Relaxed structures from a DFT study of one He atom in phosphosilicate glass with one P to eight Si (modelled as Si32P4O74)

They can include metastable forms, forms that only their symmetry keeps from distorting, and reference structures, such as a clean host or a free molecule. Many lattices were held, and may come from another functional. Learned potentials proposed many of the starting structures, and made any amorphous part.

A cell of the film with one added He (1 He, 74 O, 4 P and 32 Si atoms), relaxed in r2SCAN+rVV10:
111
Lattice="11.5615 0.1275 0.0346 0.1273 11.7925 -0.2104 0.0342 -0.2102 11.7808" pbc="T T T"
O 4.926 10.497 0.222
O 9.969 3.62 0.348
O 9.377 8.391 0.287
O 1.743 10.714 0.873
O 3.671 3.745 1.307
O 11.019 6.626 1.289
O 1.537 5.264 1.531
O 5.718 8.221 1.585
Si 5.046 9.701 1.596
Si 9.771 7.65 1.663
Si 9.821 3.507 1.946
O 3.897 6.368 2.045
Si 3.046 4.999 2.143
O 8.604 6.722 2.239
O 8.369 4.091 2.33
P 0.249 5.671 2.334
O 3.59 9.463 2.253
Si 2.197 10.273 2.351
O 9.983 2.012 2.496
O 11.021 4.442 2.534
O 5.959 10.747 2.458
O 6.3 5.752 2.634
Si 5.279 7.004 2.592
O 10.175 8.663 2.811
O 10.59 11.25 2.813
Si 7.858 5.497 2.962
O 1.028 9.392 2.994
O 2.52 11.559 3.262
Si 11.049 9.825 3.452
Si 10.366 0.936 3.649
O 0.457 6.348 3.603
O 2.874 4.687 3.7
O 8.079 10.137 3.745
P 6.777 10.786 3.776
O 5.22 7.658 4.083
O 0.263 1.161 4.196
O 2.685 2.219 4.207
O 6.682 0.535 4.291
Si 1.838 0.881 4.472
O 8.129 5.396 4.55
O 9.25 1.005 4.829
Si 2.381 3.671 4.838
O 5.796 10.176 4.835
O 10.993 9.939 5.067
O 7.471 2.922 5.203
Si 7.736 1.337 5.256
O 0.832 3.749 5.28
Si 5.591 8.62 5.325
Si 8.319 4.242 5.679
O 9.871 3.826 5.785
O 1.841 9.108 5.789
O 2.044 0.494 6.03
O 6.915 8.105 6.08
O 3.258 3.956 6.162
O 2.906 6.597 6.151
Si 0.386 9.615 6.322
Si 11.302 3.47 6.445
O 4.38 8.728 6.368
Si 2.884 8.164 6.577
O 7.317 0.755 6.747
O 11.51 1.936 6.928
Si 3.546 5.331 6.943
O 7.705 4.833 7.045
O 5.149 5.458 7.047
O 0.445 10.989 7.199
Si 1.016 0.661 7.284
O 11.426 8.58 7.326
O 9.099 7.553 7.44
Si 7.564 8.008 7.555
O 11.556 4.372 7.749
O 8.828 2.352 7.935
Si 6.485 5.384 7.94
P 7.814 1.321 8.123
O 2.489 8.263 8.127
Si 10.404 7.882 8.327
O 7.501 9.418 8.31
O 2.897 5.281 8.405
O 6.797 6.889 8.442
O 1.853 1.083 8.611
O 8.191 0.054 8.93
O 6.54 1.865 8.886
O 10.983 6.549 8.992
O 6.274 4.461 9.247
Si 11.265 4.988 9.188
Si 7.555 10.575 9.413
O 10.095 8.859 9.563
Si 2.645 8.433 9.704
O 6.039 10.956 9.744
O 9.962 4.291 9.886
Si 2.458 5.439 9.939
O 4.134 9.027 9.944
Si 6.538 3.076 10.008
O 1.001 4.741 10.115
O 3.598 11.597 10.078
Si 2.252 0.856 10.165
O 10.109 1.731 10.279
O 1.512 9.423 10.277
O 2.452 6.988 10.394
Si 4.675 10.47 10.433
P 9.558 3.006 10.691
O 7.98 3.101 10.774
O 3.559 4.702 10.838
O 8.336 10.215 10.78
O 0.97 0.22 10.911
O 2.766 2.202 10.91
Si 9.713 9.387 11.03
O 5.361 2.803 11.078
Si 0.909 10.528 11.299
He 7.116 6.2 11.407
Si 3.847 3.259 11.487
O 10.916 10.303 11.598

A cell of the film with one added He (1 He, 74 O, 4 P and 32 Si atoms), relaxed in r2SCAN+rVV10:
111
Lattice="11.5615 0.1275 0.0346 0.1273 11.7925 -0.2104 0.0342 -0.2102 11.7808" pbc="T T T"
O 4.953 10.504 0.217
O 9.375 8.395 0.304
O 9.958 3.679 0.362
O 1.725 10.743 0.866
He 7.25 1.183 1.142
O 3.67 3.735 1.317
O 11.031 6.641 1.305
O 1.537 5.257 1.545
O 5.719 8.225 1.586
Si 5.042 9.704 1.592
Si 9.773 7.652 1.676
Si 9.821 3.523 1.959
O 3.901 6.364 2.042
Si 3.05 4.995 2.15
O 8.613 6.71 2.246
O 3.572 9.457 2.215
P 0.256 5.681 2.35
Si 2.188 10.28 2.334
O 8.364 4.083 2.362
O 10.001 2.021 2.483
O 5.925 10.751 2.481
O 11.012 4.462 2.558
O 6.302 5.759 2.646
Si 5.277 7.008 2.594
O 10.165 8.662 2.832
O 10.574 11.252 2.806
Si 7.858 5.498 2.979
O 1.019 9.402 2.981
O 2.532 11.556 3.254
Si 11.043 9.832 3.451
Si 10.366 0.94 3.638
O 0.476 6.36 3.616
O 2.888 4.689 3.71
O 8.061 10.138 3.739
P 6.76 10.789 3.788
O 5.207 7.67 4.081
O 0.267 1.149 4.188
O 2.683 2.22 4.197
O 6.673 0.537 4.306
Si 1.844 0.878 4.462
O 8.125 5.405 4.569
O 9.247 1.016 4.815
Si 2.381 3.668 4.838
O 5.792 10.179 4.859
O 10.999 9.957 5.067
O 7.469 2.926 5.211
Si 7.737 1.341 5.26
O 0.827 3.746 5.266
Si 5.585 8.618 5.332
Si 8.318 4.243 5.691
O 9.871 3.827 5.793
O 1.836 9.095 5.79
O 2.055 0.491 6.02
O 6.913 8.096 6.076
O 3.245 3.945 6.171
O 2.897 6.587 6.161
Si 0.387 9.618 6.324
Si 11.307 3.468 6.44
O 4.376 8.716 6.379
Si 2.878 8.155 6.584
O 7.334 0.764 6.756
O 11.52 1.932 6.917
Si 3.545 5.321 6.947
O 5.15 5.448 7.031
O 7.705 4.823 7.063
O 0.462 10.99 7.203
Si 1.031 0.662 7.276
O 11.41 8.592 7.328
O 9.095 7.537 7.443
Si 7.562 8 7.551
O 11.575 4.365 7.745
Si 6.475 5.381 7.94
O 8.858 2.343 7.955
P 7.834 1.322 8.135
O 2.48 8.26 8.133
Si 10.4 7.875 8.327
O 7.505 9.415 8.3
O 2.917 5.275 8.418
O 6.784 6.888 8.439
O 1.87 1.091 8.601
O 8.198 0.045 8.933
O 6.563 1.872 8.899
O 10.993 6.541 8.979
O 6.247 4.465 9.25
Si 11.274 4.981 9.182
Si 7.552 10.568 9.407
O 10.086 8.837 9.572
Si 2.637 8.432 9.71
O 6.033 10.951 9.723
O 9.973 4.277 9.875
Si 2.462 5.436 9.947
Si 6.533 3.087 10.016
O 4.125 9.028 9.953
O 1.006 4.736 10.114
O 3.597 11.598 10.086
Si 2.252 0.858 10.159
O 1.502 9.417 10.283
O 10.061 1.722 10.352
O 2.449 6.985 10.4
Si 4.676 10.471 10.431
P 9.543 3.025 10.717
O 7.967 3.153 10.79
O 8.323 10.202 10.778
O 0.958 0.219 10.881
O 2.76 2.201 10.915
O 3.554 4.702 10.857
Si 9.703 9.382 11.033
O 5.354 2.797 11.08
Si 0.895 10.536 11.289
Si 3.842 3.254 11.496
O 10.903 10.311 11.588

A cell of the film with one added He (1 He, 74 O, 4 P and 32 Si atoms), relaxed in r2SCAN+rVV10:
111
Lattice="11.5615 0.1275 0.0346 0.1273 11.7925 -0.2104 0.0342 -0.2102 11.7808" pbc="T T T"
O 4.916 10.485 0.219
O 9.386 8.39 0.295
O 9.965 3.668 0.355
O 1.75 10.716 0.864
O 3.673 3.737 1.311
O 11.036 6.638 1.306
O 1.538 5.252 1.546
O 5.72 8.222 1.591
Si 5.04 9.699 1.599
Si 9.775 7.648 1.671
Si 9.822 3.517 1.951
O 3.901 6.362 2.045
Si 3.052 4.992 2.149
O 8.613 6.705 2.234
O 3.583 9.453 2.252
Si 2.192 10.268 2.343
O 8.365 4.078 2.352
P 0.257 5.675 2.35
O 9.998 2.013 2.473
O 5.94 10.757 2.46
O 11.012 4.456 2.554
O 6.304 5.752 2.638
Si 5.28 7.002 2.595
O 10.159 8.659 2.829
O 10.58 11.249 2.801
Si 7.859 5.492 2.97
O 1.016 9.389 2.977
O 2.516 11.551 3.257
Si 11.041 9.827 3.447
Si 10.364 0.938 3.632
O 0.475 6.35 3.619
O 2.889 4.682 3.708
O 8.065 10.149 3.742
P 6.76 10.795 3.778
O 5.217 7.655 4.085
O 0.26 1.155 4.187
O 2.683 2.214 4.197
O 6.665 0.542 4.303
Si 1.835 0.877 4.463
O 8.13 5.402 4.559
O 9.242 1.016 4.806
Si 2.384 3.663 4.838
O 5.781 10.178 4.835
O 10.997 9.955 5.062
O 7.469 2.928 5.214
Si 7.734 1.342 5.256
O 0.833 3.741 5.272
Si 5.586 8.621 5.325
Si 8.321 4.246 5.688
O 9.873 3.828 5.792
O 1.837 9.095 5.782
O 2.044 0.492 6.02
O 6.916 8.117 6.078
O 3.254 3.941 6.168
O 2.907 6.584 6.15
Si 0.387 9.615 6.317
Si 11.306 3.465 6.442
O 4.376 8.719 6.37
Si 2.88 8.152 6.573
O 7.34 0.761 6.752
O 11.509 1.928 6.921
Si 3.55 5.318 6.943
O 5.153 5.441 7.037
O 7.712 4.836 7.057
O 0.457 10.984 7.201
Si 1.021 0.658 7.279
O 11.412 8.583 7.316
He 4.546 -0.03 7.428
O 9.09 7.551 7.446
Si 7.557 8.015 7.556
O 11.575 4.361 7.748
Si 6.483 5.386 7.941
O 8.85 2.353 7.954
P 7.831 1.326 8.132
O 2.479 8.252 8.121
Si 10.401 7.879 8.322
O 7.499 9.424 8.314
O 2.911 5.276 8.41
O 6.78 6.897 8.436
O 1.86 1.085 8.604
O 8.199 0.056 8.939
O 6.554 1.873 8.889
O 10.989 6.543 8.973
Si 11.275 4.985 9.181
O 6.271 4.471 9.254
Si 7.56 10.577 9.42
O 10.1 8.847 9.567
Si 2.65 8.434 9.695
O 6.048 10.964 9.759
O 9.97 4.287 9.877
Si 2.466 5.441 9.941
O 4.14 9.035 9.918
Si 6.541 3.085 10.012
O 1.007 4.748 10.114
O 3.604 11.602 10.077
Si 2.256 0.858 10.16
O 10.098 1.733 10.325
O 1.519 9.424 10.27
O 2.466 6.992 10.393
Si 4.677 10.472 10.43
P 9.557 3.022 10.706
O 7.979 3.124 10.782
O 3.559 4.705 10.849
O 8.344 10.211 10.783
O 0.972 0.22 10.9
O 2.766 2.205 10.906
Si 9.72 9.382 11.032
O 5.361 2.802 11.077
Si 0.914 10.529 11.291
Si 3.848 3.258 11.489
O 10.923 10.301 11.594

A cell of the film with one added He (1 He, 74 O, 4 P and 32 Si atoms), relaxed in r2SCAN+rVV10:
111
Lattice="11.5615 0.1275 0.0346 0.1273 11.7925 -0.2104 0.0342 -0.2102 11.7808" pbc="T T T"
O 4.915 10.475 0.208
O 9.96 3.602 0.347
O 9.366 8.379 0.278
O 1.722 10.722 0.865
O 3.656 3.731 1.299
O 11.003 6.613 1.288
He 1.223 2.014 1.542
O 1.515 5.241 1.53
O 5.699 8.205 1.58
Si 5.025 9.685 1.586
Si 9.752 7.637 1.655
Si 9.8 3.497 1.945
O 3.876 6.352 2.042
Si 3.027 4.982 2.139
O 8.582 6.709 2.225
O 3.564 9.445 2.231
O 8.344 4.081 2.318
P 0.231 5.658 2.333
Si 2.176 10.263 2.337
O 9.961 2.003 2.5
O 10.994 4.435 2.538
O 5.925 10.735 2.455
O 6.279 5.742 2.639
Si 5.255 6.992 2.591
O 10.152 8.649 2.806
O 10.561 11.239 2.802
Si 7.839 5.486 2.955
O 1.003 9.382 2.974
O 2.508 11.539 3.258
Si 11.026 9.815 3.439
Si 10.345 0.922 3.646
O 0.446 6.337 3.6
O 2.858 4.665 3.695
O 8.048 10.119 3.734
P 6.748 10.774 3.77
O 5.19 7.652 4.078
O 0.246 1.136 4.191
O 2.669 2.198 4.208
O 6.661 0.522 4.285
Si 1.822 0.86 4.468
O 8.121 5.384 4.542
O 9.231 0.988 4.827
Si 2.363 3.651 4.834
O 5.769 10.168 4.834
O 10.976 9.933 5.055
Si 7.716 1.324 5.25
O 7.456 2.91 5.192
O 0.813 3.732 5.272
Si 5.565 8.611 5.322
Si 8.304 4.229 5.672
O 9.856 3.812 5.782
O 1.82 9.092 5.779
O 2.027 0.469 6.024
O 2.888 6.582 6.143
O 6.892 8.095 6.073
O 3.236 3.94 6.159
Si 0.366 9.603 6.312
Si 11.286 3.454 6.44
O 4.357 8.716 6.369
Si 2.861 8.149 6.571
O 7.295 0.749 6.741
O 11.494 1.918 6.92
Si 3.531 5.316 6.934
O 7.689 4.819 7.038
O 5.135 5.438 7.029
O 0.426 10.972 7.196
Si 1 0.643 7.277
O 11.398 8.565 7.308
O 9.075 7.537 7.434
Si 7.541 7.995 7.548
O 11.545 4.353 7.746
O 8.816 2.339 7.926
Si 6.466 5.369 7.929
P 7.802 1.309 8.117
O 2.458 8.245 8.119
Si 10.383 7.868 8.316
O 7.48 9.404 8.305
O 2.892 5.273 8.401
O 6.771 6.875 8.431
O 1.843 1.071 8.598
O 8.18 0.038 8.917
O 6.532 1.853 8.886
O 10.966 6.536 8.979
O 6.255 4.449 9.239
Si 11.254 4.977 9.181
Si 7.54 10.563 9.405
O 10.08 8.846 9.552
Si 2.63 8.424 9.694
O 6.026 10.952 9.735
O 9.954 4.28 9.886
Si 2.449 5.432 9.933
O 4.12 9.023 9.916
Si 6.525 3.067 10.005
O 0.991 4.738 10.107
O 3.585 11.589 10.075
Si 2.238 0.846 10.153
O 10.085 1.72 10.272
O 1.501 9.411 10.275
O 2.448 6.98 10.39
Si 4.662 10.46 10.42
P 9.543 2.998 10.689
O 7.965 3.103 10.772
O 3.546 4.693 10.835
O 8.321 10.202 10.771
O 0.951 0.21 10.89
O 2.752 2.194 10.896
Si 9.698 9.375 11.02
O 5.347 2.79 11.072
Si 0.892 10.522 11.288
Si 3.832 3.248 11.479
O 10.9 10.294 11.587

A cell of the film with one added He (1 He, 74 O, 4 P and 32 Si atoms), relaxed in r2SCAN+rVV10:
111
Lattice="11.5615 0.1275 0.0346 0.1273 11.7925 -0.2104 0.0342 -0.2102 11.7808" pbc="T T T"
O 4.977 10.493 0.209
O 9.411 8.385 0.286
O 10.008 3.639 0.365
O 1.763 10.724 0.857
He 7.353 1.095 1.042
O 3.697 3.739 1.306
O 11.049 6.624 1.299
O 1.563 5.255 1.542
O 5.75 8.219 1.581
Si 5.076 9.7 1.587
Si 9.8 7.648 1.665
Si 9.851 3.516 1.962
O 3.927 6.362 2.038
Si 3.076 4.994 2.145
O 8.632 6.723 2.244
O 3.611 9.457 2.221
O 8.395 4.094 2.34
P 0.28 5.675 2.347
Si 2.224 10.276 2.329
O 10.015 2.019 2.503
O 5.968 10.749 2.467
O 11.044 4.452 2.56
O 6.329 5.756 2.647
Si 5.304 7.005 2.59
O 10.203 8.664 2.81
O 10.608 11.252 2.805
Si 7.887 5.501 2.972
O 1.054 9.402 2.98
O 2.562 11.558 3.242
Si 11.077 9.829 3.444
Si 10.397 0.935 3.648
O 0.499 6.36 3.61
O 2.913 4.684 3.704
O 8.096 10.13 3.736
P 6.796 10.785 3.778
O 5.233 7.667 4.077
O 0.3 1.149 4.187
O 2.719 2.214 4.2
O 6.712 0.533 4.298
Si 1.876 0.873 4.459
O 8.165 5.399 4.56
O 9.284 1.001 4.832
Si 2.416 3.664 4.837
O 5.821 10.178 4.844
O 11.025 9.943 5.059
O 7.509 2.921 5.201
Si 7.77 1.335 5.26
O 0.867 3.744 5.276
Si 5.614 8.619 5.324
Si 8.356 4.239 5.684
O 9.909 3.824 5.79
O 1.869 9.089 5.778
O 2.086 0.479 6.014
O 2.94 6.583 6.149
O 6.94 8.094 6.068
O 3.289 3.943 6.164
Si 0.418 9.607 6.313
Si 11.341 3.459 6.443
O 4.407 8.721 6.372
Si 2.912 8.151 6.573
O 7.353 0.764 6.755
O 11.552 1.921 6.912
Si 3.582 5.318 6.942
O 5.185 5.441 7.039
O 7.741 4.819 7.055
O 0.49 10.978 7.194
Si 1.061 0.649 7.271
O 11.448 8.575 7.315
O 9.126 7.541 7.425
Si 7.592 8 7.542
O 11.602 4.347 7.756
O 8.887 2.341 7.942
Si 6.516 5.376 7.94
P 7.865 1.319 8.131
O 2.51 8.251 8.12
Si 10.43 7.869 8.313
O 7.532 9.413 8.293
O 2.94 5.275 8.408
O 6.824 6.885 8.433
O 1.9 1.077 8.595
O 8.234 0.041 8.925
O 6.599 1.867 8.903
O 11.012 6.534 8.97
Si 11.303 4.977 9.186
O 6.3 4.463 9.253
Si 7.586 10.565 9.4
O 10.12 8.837 9.556
Si 2.673 8.433 9.696
O 6.07 10.954 9.724
O 10.004 4.281 9.892
Si 2.495 5.44 9.939
O 4.161 9.031 9.93
Si 6.573 3.083 10.02
O 1.037 4.745 10.116
O 3.633 11.6 10.082
Si 2.286 0.856 10.154
O 10.106 1.722 10.318
O 1.539 9.422 10.264
O 2.488 6.99 10.392
Si 4.71 10.47 10.422
P 9.584 3.014 10.715
O 8.007 3.136 10.799
O 3.592 4.704 10.844
O 8.359 10.195 10.769
O 0.995 0.22 10.886
O 2.794 2.204 10.9
Si 9.74 9.375 11.02
O 5.389 2.799 11.08
Si 0.932 10.531 11.28
Si 3.875 3.257 11.486
O 10.94 10.302 11.578
